Relaxed structures: amorphous Ni76Si12W12

A learned potential made each cell by melting and quenching, and DFT then relaxed it at 0 K.

A cell of the glass, with its volume free (Ni76Si12W12), relaxed in r2SCAN:
100
Lattice="10.43 0 0 0 10.43 0 0 0 10.43" pbc="T T T"
Ni 1.631 9.676 0.058
Si 7.21 0.746 0.249
Ni 7.802 8.673 0.169
Ni 8.668 2.521 0.419
Si 2.664 5.028 0.431
Ni 0.603 1.45 0.556
Ni 4.401 3.21 0.694
W 9.081 6.557 1.001
Ni 3.674 9.176 0.958
Ni 10.329 4.086 1.206
Ni 4.724 0.856 1.325
Ni 7.806 4.486 1.436
Ni 5.498 5.254 1.509
Ni 2.136 2.926 1.566
Ni 6.573 2.328 1.708
Ni 6.053 7.769 1.718
Ni 1.223 6.167 1.832
Ni 3.684 6.907 1.83
Ni 0.146 9.707 1.815
Ni 8.803 0.733 2.033
Ni 6.624 10.077 2.18
W 2.505 0.544 2.287
Ni 8.434 8.435 2.434
Ni 3.441 4.658 2.577
Ni 2.182 8.524 2.766
Ni 0.43 1.819 2.884
Ni 8.822 3.123 3.085
Ni 9.597 5.538 3.073
Ni 7.203 6.066 3.089
Si 0.083 7.744 3.09
Ni 4.562 9.221 3.092
W 5.692 3.747 3.403
W 1.091 4.093 3.473
Si 7.352 1.424 3.634
Ni 5.164 1.159 3.68
Ni 3.244 2.548 3.664
Ni 4.907 6.488 3.789
Ni 2.307 6.263 4.002
Ni 0.822 10.202 4.048
Si 6.579 7.985 4.064
Ni 7.791 9.791 4.35
Si 8.19 4.681 4.574
Ni 8.804 7.426 4.604
Ni 9.361 1.21 4.662
Si 3.501 8.13 4.706
Ni 3.228 0.273 4.904
Si 3.855 4.801 4.877
Ni 1.169 8.136 5.048
Ni 0.168 5.845 5.182
W 1.364 1.864 5.254
Ni 5.471 9.509 5.315
Ni 7.319 2.747 5.415
Ni 6.13 5.052 5.48
Ni 9.934 3.533 5.639
Si 9.59 9.532 5.638
Ni 1.88 4.413 5.824
Si 5.375 1.244 5.966
Ni 3.709 2.795 6.07
Ni 5.325 7.251 6.218
Ni 8.387 5.879 6.43
Ni 2.45 6.648 6.417
Ni 7.573 0.496 6.481
Ni 1.263 10.1 6.495
Ni 7.644 8.365 6.565
Ni 10.118 7.49 6.745
Ni 3.41 8.962 6.719
Ni 9.816 1.441 6.956
Ni 4.267 5.017 7.101
Ni 5.842 2.966 7.419
Ni 8.233 3.695 7.439
Ni 3.29 0.958 7.531
Ni 1.465 2.879 7.477
W 0.031 5.042 7.637
Ni 5.45 10.06 7.656
W 6.541 5.474 7.919
Ni 9.716 9.544 7.907
Ni 3.949 7.189 8.241
W 1.494 8.073 8.22
Ni 2.334 5.339 8.464
Si 7.537 9.768 8.537
Ni 7.723 1.654 8.619
Ni 6.255 7.895 8.566
W 1.092 0.753 8.68
W 3.645 3.167 8.669
W 8.72 7.191 8.693
Ni 9.9 2.717 8.9
Ni 3.491 9.503 9.018
Ni 5.274 1.424 9.334
Ni 8.753 4.823 9.578
Ni 4.611 5.268 9.636
Ni 1.468 3.455 9.796
W 6.559 3.62 9.859
Ni 0.487 5.981 9.894
Ni 9.312 0.179 10.017
Ni 2.985 1.266 10.187
Ni 10.242 8.354 10.184
Ni 5.653 9.63 10.209
Ni 6.872 6.26 10.306
Ni 2.458 7.319 10.271
Si 4.811 7.463 10.309

A cell of the glass, with its volume free (Ni76Si12W12), relaxed in r2SCAN:
100
Lattice="10.4118 0 0 0 10.4118 0 0 0 10.4118" pbc="T T T"
Ni 2.645 1.554 0.001
Ni 6.718 0.247 0.229
Ni 3.648 6.858 0.192
Ni 7.742 8.2 0.373
Ni 5.272 8.792 0.458
Ni 5.427 4.963 0.577
Ni 9.657 3.961 0.822
Ni 3.153 9.535 0.979
Ni 1.779 3.646 1.233
Ni 4.674 0.893 1.257
Ni 0.799 9.722 1.312
Ni 7.74 6.012 1.418
Ni 4.164 3.135 1.462
Ni 1.422 7.378 1.526
Ni 8.828 10.383 1.464
Ni 0.304 1.703 1.558
Ni 6.638 3.03 1.617
Ni 5.614 6.967 1.864
Ni 3.507 5.36 2.082
Si 10.033 5.821 2.08
Ni 9.452 8.025 2.081
Si 2.534 1.196 2.233
Si 8.651 2.095 2.406
Si 3.474 7.633 2.424
Ni 6.559 0.783 2.522
W 7.14 8.813 2.585
Ni 8.331 4.36 3.016
Ni 4.811 9.404 2.974
Ni 0.241 3.755 3.064
W 5.722 4.763 3.152
Ni 2.22 9.41 3.189
Ni 2.67 3.34 3.377
Ni 1.602 5.702 3.441
Ni 10.308 10.109 3.438
Ni 4.877 2.41 3.609
Ni 7.311 6.539 3.803
Si 0.548 7.873 3.779
Ni 1.251 1.573 4.132
Ni 7.09 2.595 4.062
Ni 4.901 7.097 4.114
Ni 8.086 0.224 4.194
Ni 3.529 0.658 4.271
Ni 9.765 5.883 4.405
Ni 9.413 2.372 4.483
Ni 8.837 8.394 4.455
Si 5.84 0.428 4.749
Ni 3.694 5.081 4.699
Ni 2.58 7.502 4.661
Ni 6.491 8.62 5.02
W 1.191 3.957 5.273
Ni 7.912 4.4 5.476
Ni 4.072 9.084 5.47
W 1.568 9.848 5.538
Ni 3.396 2.689 5.591
Si 5.618 3.543 5.601
Ni 9.871 0.459 5.731
Ni 5.937 5.707 5.802
Si 8.151 6.803 5.962
Ni 7.518 1.616 6.137
Ni 0.087 7.777 6.059
Ni 1.815 6.01 6.279
Si 4.101 6.874 6.454
Si 3.582 0.674 6.621
Ni 1.277 1.836 6.614
Ni 9.655 3.27 6.568
W 8.086 9.575 6.687
Ni 9.888 5.517 6.821
Ni 3.782 4.519 7.025
Ni 5.589 9.917 6.99
Ni 5.297 2.079 7.228
Ni 6.314 7.537 7.239
Ni 2.368 8.309 7.172
Ni 7.69 5.509 7.818
Ni 0.099 9.405 7.797
Ni 1.406 4.231 7.908
W 9.512 1.409 7.961
Ni 7.434 3.167 7.951
Ni 8.638 7.71 8.148
Ni 2.107 0.185 8.225
Ni 3.104 2.418 8.197
Ni 0.548 6.93 8.309
Ni 7 0.845 8.366
Ni 2.875 6.256 8.436
Ni 5.529 4.733 8.498
Ni 4.391 8.128 8.594
Ni 9.568 4.026 8.822
Si 6.59 8.984 8.96
W 4.426 0.213 9.209
Ni 8.691 9.887 9.355
Ni 6.376 6.697 9.632
W 1.998 8.544 9.589
Si 0.853 2.791 9.682
Ni 0.384 0.528 9.835
W 5.54 2.564 9.772
W 3.342 4.247 9.788
Ni 9.056 6.115 9.887
Ni 7.468 4.326 10.049
W 8.425 2.013 10.211
W 1.069 5.621 10.248
Ni 10.133 8.214 10.187

A cell of the glass, with its volume free (Ni76Si12W12), relaxed in r2SCAN:
100
Lattice="10.4243 0 0 0 10.4243 0 0 0 10.4243" pbc="T T T"
Ni 8.906 2.16 0.07
Ni 2.887 4.508 0.068
Ni 9.64 6.226 0.168
Ni 7.088 0.558 0.263
Ni 1.031 7.94 0.43
Ni 7.741 8.557 0.427
Ni 0.417 3.826 0.632
Ni 5.803 4.729 0.799
Ni 9.539 10.015 0.774
Si 8.416 4.306 0.875
Ni 5.213 9.532 0.876
Ni 4.419 2.659 0.971
Si 0.43 1.396 1.05
Ni 6.888 2.626 1.327
Ni 7.56 6.389 1.403
Ni 3.143 0.385 1.479
Ni 1.433 5.964 1.71
W 3.142 8.335 1.688
Ni 3.907 5.882 1.84
Si 5.579 1.004 2.043
W 9.54 7.875 2.107
Ni 2.448 3.603 2.213
Ni 1.031 9.615 2.187
Ni 9.375 2.735 2.387
Ni 5.785 7.684 2.378
Ni 7.312 9.789 2.478
Ni 9.638 5.362 2.554
Ni 7.246 4.272 2.893
Ni 4.882 3.712 3.006
Ni 9.453 0.245 3.069
Ni 4.865 9.642 3.227
W 1.397 1.484 3.383
Ni 3.953 1.491 3.425
Si 5.553 5.773 3.447
Ni 7.202 1.753 3.57
Ni 7.788 6.509 3.742
Ni 1.13 7.613 3.742
Si 2.203 5.472 3.812
Ni 3.69 7.297 3.838
Ni 0.535 3.85 3.945
Ni 2.625 9.688 3.943
Ni 9.203 8.375 4.423
Ni 2.777 3.148 4.496
Si 8.758 4.269 4.502
Ni 6.754 8.643 4.489
Ni 9.422 2.058 4.658
Si 8.08 0.012 4.94
Ni 5.087 2.771 5.147
Ni 10.042 6.036 5.13
W 0.451 10.028 5.084
Ni 5.767 0.449 5.197
Ni 4.054 5.015 5.187
Ni 6.61 4.818 5.253
Si 4.411 8.951 5.379
Ni 5.386 6.888 5.558
Ni 3.353 0.905 5.66
Ni 1.685 4.625 5.917
Si 7.788 6.949 5.89
W 7.3 2.486 5.986
Ni 2.582 6.9 5.986
W 1.122 2.001 6.138
Ni 0.395 7.906 6.389
Ni 9.893 3.773 6.494
Ni 2.445 9.253 6.497
Ni 9.364 0.887 6.672
Ni 3.287 3.084 6.776
Ni 6.369 8.646 6.832
Ni 8.778 8.951 6.85
Ni 5.342 4.208 7.222
Ni 7.067 0.393 7.295
Ni 5.228 1.846 7.426
Ni 7.722 4.446 7.377
Ni 4.546 10.074 7.425
Ni 0.698 5.784 7.556
Ni 6.334 6.375 7.672
Ni 8.999 6.464 7.687
Ni 0.585 9.987 7.721
Ni 3.092 5.369 7.848
W 4.204 7.625 7.807
W 2.637 1.011 8.216
Ni 8.396 2.306 8.169
Ni 1.542 3.583 8.4
Ni 1.758 7.792 8.371
Si 7.668 7.865 8.721
Ni 0.222 1.657 8.909
W 9.614 4.194 8.923
Ni 3.978 3.11 9.014
W 8.727 10.399 8.988
Ni 9.9 8.293 9.124
Ni 6.09 9.412 9.111
Si 4.889 5.246 9.204
W 6.449 3.005 9.344
Ni 7.443 5.483 9.563
Ni 3.541 9.191 9.598
Ni 4.718 0.959 9.728
Si 1.228 5.796 9.705
Ni 3.197 6.848 10.073
Ni 1.38 10.179 10.091
Ni 2.275 2.113 10.419
W 5.625 7.3 10.402

A cell of the glass, with its volume free (Ni76Si12W12), relaxed in r2SCAN:
100
Lattice="10.4104 0 0 0 10.4104 0 0 0 10.4104" pbc="T T T"
Ni 7.35 4.845 0.015
Ni 4.101 2.429 0.137
Ni 5.222 6.678 0.236
W 2.946 7.79 0.346
Ni 8.529 8.771 0.318
Ni 3.952 10.04 0.625
Ni 6.159 8.839 0.742
Ni 9.618 4.04 0.846
Ni 1.414 5.72 0.804
Ni 0.376 7.987 0.791
Ni 8.605 1.873 1
Ni 6.402 2.756 1.056
Si 9.886 10.362 1.174
Ni 0.659 1.943 1.43
Si 5.427 4.712 1.417
Ni 1.642 9.9 1.544
W 7.556 6.863 1.586
Ni 7.571 0.003 1.835
Ni 2.858 3.813 1.847
Ni 3.017 1.376 2.02
Ni 3.673 6.084 2.058
Ni 9.919 6.128 2.309
Si 0.744 4.052 2.436
Ni 4.504 8.303 2.379
W 5.34 0.44 2.466
Ni 7.666 4.516 2.513
Ni 1.865 7.681 2.592
Ni 9.27 8.421 2.603
Ni 4.753 2.837 2.849
Si 7.26 2.168 3.149
Ni 9.479 2.747 3.154
Ni 6.803 8.552 3.249
Ni 5.835 6.182 3.279
Si 2.954 9.558 3.394
Ni 9.215 0.339 3.456
Ni 1.868 5.612 3.555
W 1.186 1.2 3.684
Ni 0.731 9.275 3.951
Ni 2.414 3.299 4.215
Si 3.942 5.051 4.199
Ni 3.654 1.201 4.324
W 8.265 6.468 4.321
Ni 10.191 4.861 4.385
Ni 5.887 3.982 4.47
Ni 3.506 7.372 4.512
Ni 4.896 9.573 4.646
Ni 8.138 3.857 4.81
Ni 0.339 7.084 4.855
Ni 8.966 8.789 4.893
Si 7.14 10.057 4.931
Ni 5.933 1.589 4.998
Ni 5.953 7.521 5.236
Ni 8.284 1.552 5.309
Ni 0.121 2.785 5.335
Ni 10.391 0.435 5.692
Ni 2.451 9.677 5.671
Ni 2.103 1.719 6.02
W 1.751 4.937 6.036
Ni 6.737 5.481 6.016
W 4.239 3.085 6.102
Ni 4.24 5.769 6.351
Si 9.292 4.246 6.645
Ni 8.024 7.497 6.631
Ni 4.342 0.589 6.723
Ni 2.12 7.235 6.692
Si 4.084 8.332 6.711
Ni 6.883 3.285 6.843
W 0.282 8.742 6.762
Ni 6.112 9.319 6.801
Ni 8.501 9.971 6.963
Ni 10.171 6.291 7.272
Ni 9.21 1.965 7.405
Ni 6.773 1.035 7.578
Ni 0.961 3.226 7.589
Ni 5.868 7.086 7.61
Si 0.915 0.807 7.807
Ni 3.312 4.256 8.027
Ni 7.919 5.396 8.066
Ni 2.904 1.997 8.219
Ni 2.573 9.528 8.209
Ni 5.242 2.6 8.437
Ni 3.591 6.753 8.573
Ni 9.196 8.217 8.577
W 5.559 4.99 8.684
Ni 1.44 5.407 8.682
Si 7.066 9.244 8.831
Ni 9.71 4.133 8.903
Si 4.312 0.543 9.02
Ni 1.169 7.622 8.967
Ni 4.84 8.771 9.065
W 7.686 2.709 9.234
Ni 8.554 0.371 9.33
Ni 7.211 7.121 9.529
Ni 0.376 9.801 9.52
Ni 10.294 1.904 9.578
W 1.718 3.408 10.049
W 9.563 6.264 10.032
Ni 2.109 0.877 10.112
Ni 6.229 0.732 10.157
Ni 3.574 4.997 10.286

A cell of the glass, with its volume free (Ni76Si12W12), relaxed in r2SCAN:
100
Lattice="10.4333 0 0 0 10.4333 0 0 0 10.4333" pbc="T T T"
Ni 8.951 8.446 0.021
Ni 2.831 0.669 0.196
Si 7.379 6.685 0.18
Ni 5.002 6.831 0.438
Ni 5.018 2.601 0.455
Ni 6.453 8.842 0.586
Ni 6.387 4.728 0.759
Ni 6.876 0.879 0.888
Ni 8.961 3.083 0.866
Ni 0.644 6.577 0.916
Ni 10.173 0.109 1.007
Ni 1.542 8.895 1.043
Ni 3.905 4.669 1.248
Ni 9.005 5.537 1.507
W 4.109 9.088 1.534
Si 2.83 2.538 1.716
Ni 2.935 6.823 1.843
Si 6.866 2.869 1.851
Si 8.155 9.698 1.852
Ni 4.539 0.987 1.992
Ni 1.608 4.474 2.014
Ni 0.487 2.202 2.284
Ni 7.323 7.407 2.31
Ni 9.856 8.129 2.279
Ni 2.069 0.371 2.405
Ni 8.533 1.5 2.697
Ni 5.328 5.968 2.677
Ni 6.077 9.514 2.927
Ni 4.908 3.437 3.009
Ni 7.302 4.773 3.011
Ni 0.896 6.285 3.312
Ni 9.672 4.069 3.444
W 10.225 10.282 3.386
W 2.047 8.537 3.476
Ni 6.132 1.468 3.586
Si 8.923 6.552 3.645
W 3.333 5.275 3.848
Ni 4.285 7.689 3.839
Ni 3.168 2.029 3.947
Ni 3.898 10.157 3.871
Si 1.342 3.49 4.127
Ni 8.151 8.951 4.085
Si 7.871 3.011 4.497
Ni 6.468 7.043 4.583
Ni 10.093 1.887 4.733
Ni 10.404 8.137 4.674
Ni 1.64 0.276 4.854
Ni 5.835 4.552 4.943
Ni 7.885 0.788 4.962
Ni 8.09 5.209 5.188
Ni 5.801 10.013 5.233
Ni 10.311 5.885 5.399
Ni 2.044 7.056 5.391
Ni 3.833 3.499 5.654
Ni 3.588 8.849 5.821
Ni 9.671 10.023 5.871
W 5.798 2.08 5.967
Ni 1.862 4.781 5.972
Ni 4.234 6.159 6.01
Ni 1.768 2.292 6.096
Ni 8.332 7.602 6.07
Ni 3.687 0.845 6.263
W 10.002 3.707 6.309
Si 7.531 9.564 6.734
Si 6.599 6.086 6.766
Ni 5.668 8.189 6.811
Ni 7.547 3.599 6.855
W 1.477 9.5 6.927
Ni 0.079 7.553 6.985
Ni 8.043 1.257 7.35
Ni 5.373 4.25 7.31
Ni 8.857 5.665 7.391
Ni 5.658 0.284 7.592
W 0.011 1.25 7.628
Ni 2.598 7.235 7.678
Ni 3.172 4.713 7.864
Ni 0.781 5.565 8.049
Ni 1.272 3.31 8.215
Ni 9.437 9.391 8.239
Ni 3.557 9.694 8.156
Ni 4.396 2.314 8.264
Si 2.441 1.285 8.367
Ni 4.829 6.497 8.445
Ni 7.476 7.586 8.49
W 9.199 3.512 8.847
Ni 7.089 5.043 8.905
W 6.742 2.3 9.143
Si 5.361 8.584 9.09
Ni 7.281 10.017 9.126
W 0.659 7.809 9.298
Ni 1.047 10.178 9.396
Si 4.853 4.411 9.509
Ni 9.334 6.088 9.639
Ni 8.959 1.091 9.672
W 2.568 5.797 9.936
Ni 3.136 8.18 9.901
Ni 5.029 0.259 9.965
Ni 2.808 3.237 9.988
Ni 0.666 2.04 10.202
Ni 0.493 4.445 10.354

A cell of the glass, with its volume free (Ni76Si12W12), relaxed in r2SCAN:
100
Lattice="10.4067 0 0 0 10.4067 0 0 0 10.4067" pbc="T T T"
Si 0.105 7.397 0.037
Ni 7.701 1.538 0.338
Ni 6.043 3.189 0.268
Ni 2.014 3.429 0.288
Ni 6.284 5.59 0.433
Ni 9.424 9.913 0.464
Si 5.061 7.532 0.568
Ni 0.014 4.664 0.718
Ni 8.645 6.132 0.73
Ni 4.989 0.943 0.86
W 10.288 2.076 0.86
Ni 2.371 7.088 0.932
W 2.483 1.012 1.123
Ni 3.573 9.17 1.107
Ni 6.96 9.839 1.386
Ni 8.187 3.669 1.514
Ni 4.084 3.203 1.57
Ni 4.356 6.087 2.123
W 8.927 8.193 2.124
Ni 0.367 6.487 2.239
Ni 6.706 7.142 2.238
Ni 0.983 8.903 2.18
Ni 2.19 4.972 2.269
Ni 6.326 2.16 2.43
W 8.618 1.034 2.578
W 6.259 4.621 2.772
Ni 2.131 2.683 2.868
Ni 0.648 0.783 2.995
W 10.312 3.627 2.959
Ni 4.76 8.361 3.003
Ni 8.652 5.558 3.086
Ni 5.358 0.152 3.178
Ni 2.977 10.127 3.167
W 2.608 7.38 3.471
Si 4.121 1.967 3.599
Si 7.142 9.289 3.603
Ni 8.038 3.125 3.83
Ni 4.016 4.344 3.762
Ni 10.266 7.686 4.221
Ni 9.318 9.878 4.316
Si 0.876 5.644 4.434
Ni 5.359 6.47 4.357
Ni 7.818 7.347 4.43
Si 1.209 9.546 4.603
Ni 7.223 0.883 4.746
Ni 5.823 2.979 4.806
Ni 2.201 1.202 4.926
Ni 9.858 1.863 4.87
Ni 7.271 5.075 5.03
Ni 1.318 3.521 5.063
Ni 9.52 4.387 5.294
Ni 5.746 8.941 5.325
Ni 3.359 9.155 5.296
Ni 4.673 0.785 5.453
Ni 2.933 5.411 5.597
Ni 3.558 3.046 5.724
Ni 1.659 7.417 5.879
Si 7.736 2.706 6.059
Ni 7.954 9.009 6.136
W 5.254 4.894 6.32
W 9.366 6.636 6.342
Ni 4.342 7.29 6.418
Ni 10.281 8.967 6.377
Ni 0.741 0.873 6.711
Ni 6.84 6.802 6.679
Ni 8.818 0.676 6.795
Ni 6.448 0.408 7.009
Ni 0.873 5.204 7.04
Ni 5.262 2.542 7.235
Ni 9.767 2.961 7.176
Ni 3.267 1.212 7.34
Ni 1.76 2.983 7.332
Ni 7.955 4.647 7.291
Ni 4.528 9.488 7.445
W 2.129 9.41 7.475
Si 2.792 6.462 7.729
Ni 3.476 4.335 7.944
Si 6.569 8.634 7.9
Ni 0.776 7.551 8.24
Ni 7.395 2.319 8.254
Ni 8.727 7.997 8.31
Ni 10.202 9.893 8.525
Ni 5.831 4.385 8.677
Ni 5.267 6.777 8.683
Ni 9.67 5.781 8.84
Si 0.337 3.752 9.049
Si 7.462 6.066 8.957
Si 5.658 1.158 9.102
W 1.455 1.327 9.098
Ni 9.422 1.574 9.088
Ni 7.729 10.223 9.07
Ni 3.282 8.003 9.275
Ni 3.503 0.051 9.436
Ni 3.899 2.547 9.523
Ni 1.652 5.622 9.507
Ni 8.429 3.863 9.652
Ni 5.514 9.339 9.768
Ni 1.441 9.317 10.177
W 3.906 5.068 10.311
Ni 7.371 7.965 10.346
